Relaxed structures: Pnma GeSe(100) on P-4m2 CdZnTe2(100) [zincblende (110)]

5 cells of GeSe(100) on 3 of CdZnTe2(100), with [001] along [010]; the film is strained by +1.1% and −3.1% in the plane and +0.9% along its normal. The learned potential PET-MAD placed the film on the substrate, for up to three pairs of terminations. DFT then relaxed up to 6 Å on each side of the interface, with the rest of the substrate held and the rest of the film rigid, and the same atoms of each slab alone.

The interface (15 Cd, 50 Ge, 50 Se, 30 Te and 15 Zn atoms), relaxed in r2SCAN+rVV10:
160
Lattice="4.4305 0 0 0 19.1419 0 0 0 61.44" pbc="T T F"
Te 4.429 1.645 6.583
Te 4.429 8.025 6.583
Te 4.429 14.406 6.583
Zn 2.212 2.778 7.372
Zn 2.212 9.159 7.372
Zn 2.212 15.539 7.372
Cd 0.002 0.088 8.927
Cd 0.002 6.468 8.927
Cd 0.002 12.849 8.927
Te 2.215 4.718 9.096
Te 2.215 11.098 9.096
Te 2.215 17.479 9.096
Te 0 1.727 11.251
Zn 2.215 3.19 11.251
Te 0 8.108 11.251
Zn 2.215 9.571 11.251
Te 0 14.489 11.251
Zn 2.215 15.952 11.251
Cd 0 0 13.467
Te 2.215 4.653 13.467
Cd 0 6.381 13.467
Te 2.215 11.034 13.467
Cd 0 12.761 13.467
Te 2.215 17.414 13.467
Te 0 1.727 15.682
Zn 2.215 3.19 15.682
Te 0 8.108 15.682
Zn 2.215 9.571 15.682
Te 0 14.489 15.682
Zn 2.215 15.952 15.682
Cd 0 0 17.897
Te 2.215 4.653 17.897
Cd 0 6.381 17.897
Te 2.215 11.034 17.897
Cd 0 12.761 17.897
Te 2.215 17.414 17.897
Te 0 1.727 20.112
Zn 2.215 3.19 20.112
Te 0 8.108 20.112
Zn 2.215 9.571 20.112
Te 0 14.489 20.112
Zn 2.215 15.952 20.112
Te 2.21 4.665 22.309
Cd 4.425 6.396 22.335
Te 2.214 11.046 22.311
Cd 4.43 12.78 22.346
Te 2.211 17.401 22.331
Cd 4.428 19.133 22.318
Te 0.001 1.743 24.529
Zn 2.219 3.224 24.536
Zn 2.201 9.619 24.545
Te 4.419 8.129 24.557
Te 4.405 14.483 24.594
Zn 2.193 15.974 24.584
Cd 0.043 6.03 26.349
Cd 4.388 18.77 26.292
Cd 4.354 12.421 26.449
Te 2.254 4.487 26.82
Te 2.14 10.845 26.855
Te 2.171 17.26 26.861
Ge 2.08 3.725 30.043
Ge 2.143 7.571 29.954
Se 3.841 13.284 30.025
Ge 2.122 15.233 29.961
Ge 2.118 19.039 30.017
Se 3.835 1.819 30.088
Se 3.834 5.634 30.132
Se 3.846 9.487 30.145
Ge 2.09 11.371 30.057
Se 3.846 17.132 30.183
Se 1.628 7.561 32.427
Se 1.638 15.198 32.453
Se 1.624 19.046 32.493
Ge 4.336 1.814 32.618
Se 1.624 3.728 32.553
Ge 4.349 5.64 32.646
Se 1.631 11.394 32.557
Ge 4.349 13.292 32.574
Ge 4.346 9.467 32.653
Ge 4.357 17.108 32.676
Ge 3.376 -0.001 35.48
Ge 3.376 3.828 35.48
Ge 3.376 7.656 35.48
Ge 3.376 11.484 35.48
Ge 3.376 15.313 35.48
Se 1.683 1.905 35.732
Se 1.683 5.734 35.732
Se 1.683 9.562 35.732
Se 1.683 13.391 35.732
Se 1.683 17.219 35.732
Se 3.896 3.821 37.989
Se 3.896 7.649 37.989
Se 3.896 11.478 37.989
Se 3.896 15.306 37.989
Se 3.896 19.135 37.989
Ge 1.157 1.913 38.242
Ge 1.157 5.741 38.242
Ge 1.157 9.57 38.242
Ge 1.157 13.398 38.242
Ge 1.157 17.226 38.242
Ge 2.159 3.81 40.98
Ge 2.159 7.638 40.98
Ge 2.159 11.467 40.98
Ge 2.159 15.295 40.98
Ge 2.159 19.123 40.98
Se 3.85 1.903 41.231
Se 3.85 5.732 41.231
Se 3.85 9.56 41.231
Se 3.85 13.389 41.231
Se 3.85 17.217 41.231
Se 1.631 3.819 43.488
Se 1.631 7.648 43.488
Se 1.631 11.476 43.488
Se 1.631 15.304 43.488
Se 1.631 19.133 43.488
Ge 4.37 1.897 43.74
Ge 4.37 5.725 43.74
Ge 4.37 9.554 43.74
Ge 4.37 13.382 43.74
Ge 4.37 17.21 43.74
Ge 3.376 -0.001 46.477
Ge 3.376 3.828 46.477
Ge 3.376 7.656 46.477
Ge 3.376 11.484 46.477
Ge 3.376 15.313 46.477
Se 1.683 1.905 46.729
Se 1.683 5.734 46.729
Se 1.683 9.562 46.729
Se 1.683 13.391 46.729
Se 1.683 17.219 46.729
Se 3.896 3.821 48.986
Se 3.896 7.649 48.986
Se 3.896 11.478 48.986
Se 3.896 15.306 48.986
Se 3.896 19.135 48.986
Ge 1.157 1.913 49.239
Ge 1.157 5.741 49.239
Ge 1.157 9.57 49.239
Ge 1.157 13.398 49.239
Ge 1.157 17.226 49.239
Ge 2.177 3.819 52.119
Ge 2.177 7.647 52.119
Ge 2.177 11.475 52.119
Ge 2.177 15.304 52.119
Ge 2.177 19.132 52.119
Se 3.889 1.903 52.301
Se 3.889 5.731 52.301
Se 3.889 9.56 52.301
Se 3.889 13.388 52.301
Se 3.889 17.216 52.301
Se 1.664 3.814 54.604
Se 1.664 7.643 54.604
Se 1.664 11.471 54.604
Se 1.664 15.299 54.604
Se 1.664 19.128 54.604
Ge 4.38 1.9 54.782
Ge 4.38 5.728 54.782
Ge 4.38 9.556 54.782
Ge 4.38 13.385 54.782
Ge 4.38 17.213 54.782

The strained slab of Pnma GeSe(100) alone (50 Ge and 50 Se atoms), relaxed in r2SCAN+rVV10:
100
Lattice="4.4305 0 0 0 19.1419 0 0 0 38.4" pbc="T T F"
Ge 2.054 3.675 6.821
Ge 2.054 7.503 6.82
Ge 2.055 11.331 6.819
Ge 2.054 15.16 6.819
Ge 2.055 18.989 6.819
Se 3.763 1.761 6.987
Se 3.763 5.589 6.988
Se 3.764 9.417 6.987
Se 3.763 13.246 6.987
Se 3.764 17.074 6.986
Se 1.553 3.675 9.297
Se 1.552 7.504 9.296
Se 1.552 11.332 9.295
Se 1.553 15.161 9.295
Se 1.552 18.989 9.295
Ge 4.276 1.761 9.482
Ge 4.276 5.589 9.482
Ge 4.275 9.418 9.482
Ge 4.276 13.246 9.481
Ge 4.276 17.075 9.481
Ge 3.27 3.667 12.32
Ge 3.27 7.495 12.32
Ge 3.27 11.323 12.32
Ge 3.27 15.152 12.32
Ge 3.27 18.98 12.32
Se 1.577 1.744 12.572
Se 1.577 5.573 12.572
Se 1.577 9.401 12.572
Se 1.577 13.23 12.572
Se 1.577 17.058 12.572
Se 3.79 3.66 14.83
Se 3.79 7.489 14.83
Se 3.79 11.317 14.83
Se 3.79 15.145 14.83
Se 3.79 18.974 14.83
Ge 1.051 1.752 15.083
Ge 1.051 5.58 15.083
Ge 1.051 9.409 15.083
Ge 1.051 13.237 15.083
Ge 1.051 17.066 15.083
Ge 2.053 3.649 17.821
Ge 2.053 7.477 17.821
Ge 2.053 11.306 17.821
Ge 2.053 15.134 17.821
Ge 2.053 18.962 17.821
Se 3.744 1.742 18.072
Se 3.744 5.571 18.072
Se 3.744 9.399 18.072
Se 3.744 13.228 18.072
Se 3.744 17.056 18.072
Se 1.525 3.658 20.328
Se 1.525 7.487 20.328
Se 1.525 11.315 20.328
Se 1.525 15.143 20.328
Se 1.525 18.972 20.328
Ge 4.264 1.736 20.581
Ge 4.264 5.564 20.581
Ge 4.264 9.393 20.581
Ge 4.264 13.221 20.581
Ge 4.264 17.05 20.581
Ge 3.27 3.667 23.317
Ge 3.27 7.495 23.317
Ge 3.27 11.323 23.317
Ge 3.27 15.152 23.317
Ge 3.27 18.98 23.317
Se 1.577 1.744 23.57
Se 1.577 5.573 23.57
Se 1.577 9.401 23.57
Se 1.577 13.23 23.57
Se 1.577 17.058 23.57
Se 3.79 3.66 25.827
Se 3.79 7.489 25.827
Se 3.79 11.317 25.827
Se 3.79 15.145 25.827
Se 3.79 18.974 25.827
Ge 1.051 1.752 26.08
Ge 1.051 5.58 26.08
Ge 1.051 9.409 26.08
Ge 1.051 13.237 26.08
Ge 1.051 17.066 26.08
Ge 2.071 3.658 28.959
Ge 2.071 7.486 28.959
Ge 2.071 11.314 28.959
Ge 2.071 15.143 28.959
Ge 2.071 18.971 28.959
Se 3.783 1.742 29.142
Se 3.783 5.57 29.142
Se 3.783 9.399 29.142
Se 3.783 13.227 29.142
Se 3.783 17.056 29.142
Se 1.558 3.653 31.445
Se 1.558 7.482 31.445
Se 1.558 11.31 31.445
Se 1.558 15.139 31.445
Se 1.558 18.967 31.445
Ge 4.274 1.739 31.623
Ge 4.274 5.567 31.623
Ge 4.274 9.396 31.623
Ge 4.274 13.224 31.623
Ge 4.274 17.052 31.623

The interface (15 Cd, 50 Ge, 50 Se, 30 Te and 15 Zn atoms), relaxed in r2SCAN+rVV10:
160
Lattice="4.4305 0 0 0 19.1419 0 0 0 61.44" pbc="T T F"
Te 2.211 4.465 6.535
Te 2.211 10.846 6.535
Te 2.211 17.226 6.535
Cd 4.427 5.92 7.255
Cd 4.427 12.3 7.255
Cd 4.427 18.681 7.255
Zn 2.213 3.23 8.841
Zn 2.213 9.61 8.841
Zn 2.213 15.991 8.841
Te 4.428 1.747 8.9
Te 4.428 8.128 8.9
Te 4.428 14.508 8.9
Cd 0 0 11.104
Te 2.215 4.653 11.104
Cd 0 6.381 11.104
Te 2.215 11.034 11.104
Cd 0 12.761 11.104
Te 2.215 17.414 11.104
Te 0 1.727 13.32
Zn 2.215 3.19 13.32
Te 0 8.108 13.32
Zn 2.215 9.571 13.32
Te 0 14.489 13.32
Zn 2.215 15.952 13.32
Cd 0 0 15.535
Te 2.215 4.653 15.535
Cd 0 6.381 15.535
Te 2.215 11.034 15.535
Cd 0 12.761 15.535
Te 2.215 17.414 15.535
Te 0 1.727 17.75
Zn 2.215 3.19 17.75
Te 0 8.108 17.75
Zn 2.215 9.571 17.75
Te 0 14.489 17.75
Zn 2.215 15.952 17.75
Cd 0 0 19.966
Te 2.215 4.653 19.966
Cd 0 6.381 19.966
Te 2.215 11.034 19.966
Cd 0 12.761 19.966
Te 2.215 17.414 19.966
Zn 2.216 9.539 22.143
Zn 2.218 15.928 22.147
Te 4.43 1.704 22.207
Zn 2.213 3.174 22.153
Te 0 8.067 22.222
Te 0.002 14.459 22.209
Te 2.201 4.676 24.349
Te 2.215 11.059 24.326
Te 2.231 17.451 24.325
Cd 0.016 0.044 24.513
Cd 4.417 6.416 24.547
Cd 0.002 12.79 24.511
Zn 2.186 2.756 26.103
Zn 2.186 9.146 26.079
Zn 2.243 15.54 26.078
Te 4.4 1.602 26.843
Te 4.4 8.022 26.849
Te 0.028 14.394 26.81
Ge 4.403 10.043 30.047
Ge 4.413 17.712 30.008
Ge 4.375 2.387 30.118
Ge 4.389 6.217 30.055
Ge 4.354 13.869 30.119
Se 1.687 0.491 30.203
Se 1.684 4.293 30.152
Se 1.687 8.128 30.223
Se 1.677 11.972 30.164
Se 1.677 15.775 30.171
Se 3.906 6.214 32.542
Se 3.901 10.051 32.52
Se 3.904 17.703 32.483
Se 3.903 2.39 32.602
Se 3.897 13.88 32.615
Ge 2.191 0.472 32.709
Ge 2.189 4.308 32.676
Ge 2.198 8.133 32.722
Ge 2.183 11.968 32.684
Ge 2.187 15.799 32.686
Ge 1.222 2.354 35.534
Ge 1.222 6.183 35.534
Ge 1.222 10.011 35.534
Ge 1.222 13.839 35.534
Ge 1.222 17.668 35.534
Se 3.96 0.432 35.786
Se 3.96 4.26 35.786
Se 3.96 8.089 35.786
Se 3.96 11.917 35.786
Se 3.96 15.745 35.786
Se 1.742 2.348 38.044
Se 1.742 6.176 38.044
Se 1.742 10.005 38.044
Se 1.742 13.833 38.044
Se 1.742 17.661 38.044
Ge 3.433 0.44 38.296
Ge 3.433 4.268 38.296
Ge 3.433 8.096 38.296
Ge 3.433 11.925 38.296
Ge 3.433 15.753 38.296
Ge 0.005 2.336 41.035
Ge 0.005 6.165 41.035
Ge 0.005 9.993 41.035
Ge 0.005 13.822 41.035
Ge 0.005 17.65 41.035
Se 1.697 0.43 41.285
Se 1.697 4.258 41.285
Se 1.697 8.087 41.285
Se 1.697 11.915 41.285
Se 1.697 15.743 41.285
Se 3.908 2.346 43.542
Se 3.908 6.174 43.542
Se 3.908 10.003 43.542
Se 3.908 13.831 43.542
Se 3.908 17.659 43.542
Ge 2.216 0.424 43.795
Ge 2.216 4.252 43.795
Ge 2.216 8.08 43.795
Ge 2.216 11.909 43.795
Ge 2.216 15.737 43.795
Ge 1.222 2.354 46.531
Ge 1.222 6.183 46.531
Ge 1.222 10.011 46.531
Ge 1.222 13.839 46.531
Ge 1.222 17.668 46.531
Se 3.96 0.432 46.783
Se 3.96 4.26 46.783
Se 3.96 8.089 46.783
Se 3.96 11.917 46.783
Se 3.96 15.745 46.783
Se 1.742 2.348 49.041
Se 1.742 6.176 49.041
Se 1.742 10.005 49.041
Se 1.742 13.833 49.041
Se 1.742 17.661 49.041
Ge 3.433 0.44 49.294
Ge 3.433 4.268 49.294
Ge 3.433 8.096 49.294
Ge 3.433 11.925 49.294
Ge 3.433 15.753 49.294
Ge 0.023 2.345 52.173
Ge 0.023 6.173 52.173
Ge 0.023 10.002 52.173
Ge 0.023 13.83 52.173
Ge 0.023 17.659 52.173
Se 1.735 0.429 52.355
Se 1.735 4.258 52.355
Se 1.735 8.086 52.355
Se 1.735 11.915 52.355
Se 1.735 15.743 52.355
Se 3.941 2.341 54.658
Se 3.941 6.169 54.658
Se 3.941 9.998 54.658
Se 3.941 13.826 54.658
Se 3.941 17.654 54.658
Ge 2.226 0.426 54.837
Ge 2.226 4.255 54.837
Ge 2.226 8.083 54.837
Ge 2.226 11.912 54.837
Ge 2.226 15.74 54.837
